Relaxed structures from a DFT study of these cases:
- bulk wurtzite Al0.67Sc0.33N; ordered alloy with zigzag chains of the rarer cation, stress-free
- bulk rock-salt TiN; stress-free
- bulk hcp Ru; stress-free
- a shorted capacitor of wurtzite Al0.67Sc0.33N (0001) on Ti-ended TiN(111) and under Ru(0001); 8 cation planes thick, ordered alloy with zigzag chains of the rarer cation, rock-salt TiN and hcp Ru strained to fit the film, abrupt single-domain model

They can include metastable forms, forms that only their symmetry keeps from distorting, and reference structures, such as a clean host or a free molecule. Many lattices were held, and may come from another functional. Learned potentials proposed many of the starting structures, and made any amorphous part.

A periodic stack of film and electrode (16 Al, 36 N, 24 Ru, 8 Sc and 16 Ti atoms), relaxed in r2SCAN+rVV10 with its third lattice vector free:
100
Lattice="5.6364 0 0 -2.8182 4.9051 0 -2.5738 -0.0732 42.294" pbc="T T T"
N 2.913 1.817 1.722
N 0.096 3.043 1.727
N 2.63 4.882 2.046
Sc -0.885 4.882 2.224
Al -0.976 1.667 2.417
Al 1.843 3.191 2.418
N -1.057 1.777 4.272
N 1.762 3.083 4.272
N -0.795 4.882 4.389
Sc -2.887 4.882 4.754
Al 2.806 1.646 4.885
Al -0.012 3.214 4.885
N 2.877 1.75 6.755
N 0.059 3.109 6.755
N -2.981 4.882 6.912
Sc -0.903 4.883 7.311
Al -0.974 1.654 7.361
Al 1.844 3.206 7.362
N -1.048 1.759 9.239
N 1.77 3.104 9.239
N -0.818 4.884 9.443
Sc -2.91 4.885 9.794
Al 2.811 1.664 9.865
Al -0.007 3.2 9.864
N 2.89 1.764 11.739
N 0.071 3.101 11.739
N -0.166 -0.019 11.925
Sc 1.925 -0.019 12.278
Al -0.97 1.662 12.363
Al 1.848 3.205 12.359
N -1.045 1.761 14.237
N 1.774 3.108 14.231
N 2.002 -0.019 14.419
Sc -0.089 -0.02 14.793
Al 2.81 1.664 14.854
Al -0.002 3.206 14.854
N 2.884 1.776 16.729
N 0.078 3.094 16.73
N -0.21 -0.02 16.932
Sc 1.907 -0.019 17.326
Al -0.975 1.671 17.371
Al 1.851 3.2 17.399
Ru -0.612 0.052 19.616
Ru -2.026 2.444 19.749
Ru 0.603 2.458 19.745
Ru -0.673 4.868 19.898
Ru 2.122 3.291 21.741
Ru 0.685 0.833 21.765
Ru 3.609 0.836 21.756
Ru -0.735 3.227 21.826
Ru -0.708 -0.034 23.841
Ru 2.133 0.019 23.824
Ru 0.733 2.449 23.843
Ru -2.172 2.426 23.857
Ru 0.703 0.805 25.925
Ru 3.535 0.802 25.93
Ru -0.711 3.268 25.912
Ru 2.114 3.282 25.946
Ru -0.698 0.004 28
Ru 2.119 0.001 27.987
Ru -2.104 2.443 27.986
Ru 0.709 2.444 27.984
Ru -2.104 0.82 30.04
Ru 0.721 0.819 30.046
Ru -3.501 3.271 30.037
Ru -0.682 3.278 30.035
Ti -2.289 2.34 32.248
Ti 0.531 2.341 32.246
Ti -3.698 4.792 32.251
Ti -0.88 4.793 32.25
N -2.291 0.706 33.471
N 0.526 0.707 33.47
N -3.7 3.158 33.47
N -0.883 3.157 33.47
Ti -0.885 1.523 34.696
Ti 1.933 1.525 34.697
Ti -2.295 3.978 34.696
Ti 0.525 3.978 34.696
N -2.291 2.344 35.994
N 0.525 2.341 36
N -3.701 4.796 35.985
N -0.882 4.794 35.999
Ti -2.284 0.704 37.285
Ti 0.52 0.697 37.285
Ti -3.698 3.169 37.283
Ti -0.887 3.156 37.28
N -0.865 1.519 38.537
N 1.928 1.527 38.494
N -2.303 3.966 38.53
N 0.527 4.008 38.51
Ti -2.298 2.318 39.702
Ti 0.542 2.408 39.705
Ti -0.893 4.804 39.69
Ti -3.688 4.796 39.772
N -0.905 3.017 41.326
N 1.922 1.686 41.352
N -3.465 4.805 41.978
Al 0.171 1.563 42.171
Al -2.654 3.138 42.178
Sc 0.105 4.805 42.191

A periodic stack of film and electrode (16 Al, 36 N, 24 Ru, 8 Sc and 16 Ti atoms), relaxed in r2SCAN+rVV10 with its third lattice vector free:
100
Lattice="5.6364 0 0 -2.8182 4.9051 0 -1.9817 1.8749 42.477" pbc="T T T"
N 2.885 1.794 1.818
N 0.036 3.094 1.829
N 2.628 4.897 2.034
Sc -0.907 4.901 2.319
Al 1.82 3.212 2.428
Al -0.995 1.668 2.454
N -1.074 1.764 4.327
N 1.743 3.1 4.308
N -0.834 4.888 4.49
Sc 2.712 4.883 4.813
Al 2.783 1.661 4.918
Al -0.032 3.209 4.916
N 2.857 1.763 6.798
N 0.041 3.106 6.797
N 2.626 4.885 6.979
Sc -0.924 4.886 7.31
Al -0.999 1.66 7.394
Al 1.819 3.208 7.397
N -1.074 1.759 9.276
N 1.744 3.107 9.279
N -0.846 4.886 9.471
Sc -2.932 4.886 9.803
Al 2.783 1.662 9.877
Al -0.036 3.205 9.877
N 2.859 1.761 11.755
N 0.041 3.104 11.755
N -3.007 4.884 11.977
Sc -0.909 4.885 12.285
Al -1.003 1.67 12.365
Al 1.815 3.194 12.366
N -1.086 1.778 14.24
N 1.732 3.085 14.24
N -0.826 4.884 14.459
Sc -2.94 4.884 14.71
Al 2.786 1.666 14.863
Al -0.033 3.196 14.865
N 2.86 1.789 16.752
N 0.041 3.073 16.754
N -3.077 4.885 16.815
Al -0.999 1.626 17.33
Al 1.821 3.237 17.327
Sc -0.97 4.884 17.267
Ti 1.906 4.881 19.828
Ti 3.253 2.413 19.871
Ti 0.449 2.462 19.871
Ti -0.945 4.888 20.047
N -0.961 3.236 21.109
N 1.867 3.258 21.097
N -2.37 5.722 21.104
N 0.484 5.706 21.105
Ti -0.948 1.62 22.337
Ti 1.87 1.628 22.345
Ti -2.366 4.072 22.343
Ti 0.467 4.07 22.343
N 0.46 2.441 23.638
N 3.278 2.442 23.637
N -0.949 4.894 23.632
N 1.868 4.893 23.638
Ti -0.948 3.261 24.933
Ti 1.87 3.261 24.936
Ti -2.357 5.713 24.934
Ti 0.46 5.713 24.934
N -0.949 1.627 26.155
N 1.868 1.627 26.158
N -2.359 4.08 26.157
N 0.46 4.08 26.158
Ti 0.459 2.446 27.378
Ti 3.279 2.445 27.378
Ti -0.949 4.897 27.381
Ti 1.869 4.899 27.379
Ru -1.011 1.593 29.592
Ru 1.816 1.594 29.597
Ru -2.412 4.047 29.598
Ru 0.404 4.049 29.602
Ru 0.406 2.416 31.635
Ru 3.227 2.426 31.646
Ru -0.996 4.878 31.648
Ru 1.823 4.876 31.648
Ru -1.003 1.61 33.701
Ru 1.82 1.615 33.702
Ru 0.416 4.042 33.699
Ru -2.4 4.065 33.713
Ru 0.404 2.404 35.788
Ru 3.223 2.428 35.801
Ru -0.946 4.893 35.782
Ru 1.799 4.89 35.797
Ru -2.347 4.132 37.818
Ru 0.424 3.986 37.872
Ru -3.871 6.516 37.871
Ru -1.027 6.507 37.87
Ru 3.09 2.63 39.811
Ru 1.88 4.806 39.834
Ru 0.288 2.226 39.927
Ru -0.763 4.917 39.869
N 2.552 3.661 41.709
N -0.272 4.976 41.887
N 0.027 1.874 42.12
Sc 0.747 6.749 42.332
Al 0.796 3.539 42.419
Al -2.038 5.091 42.425
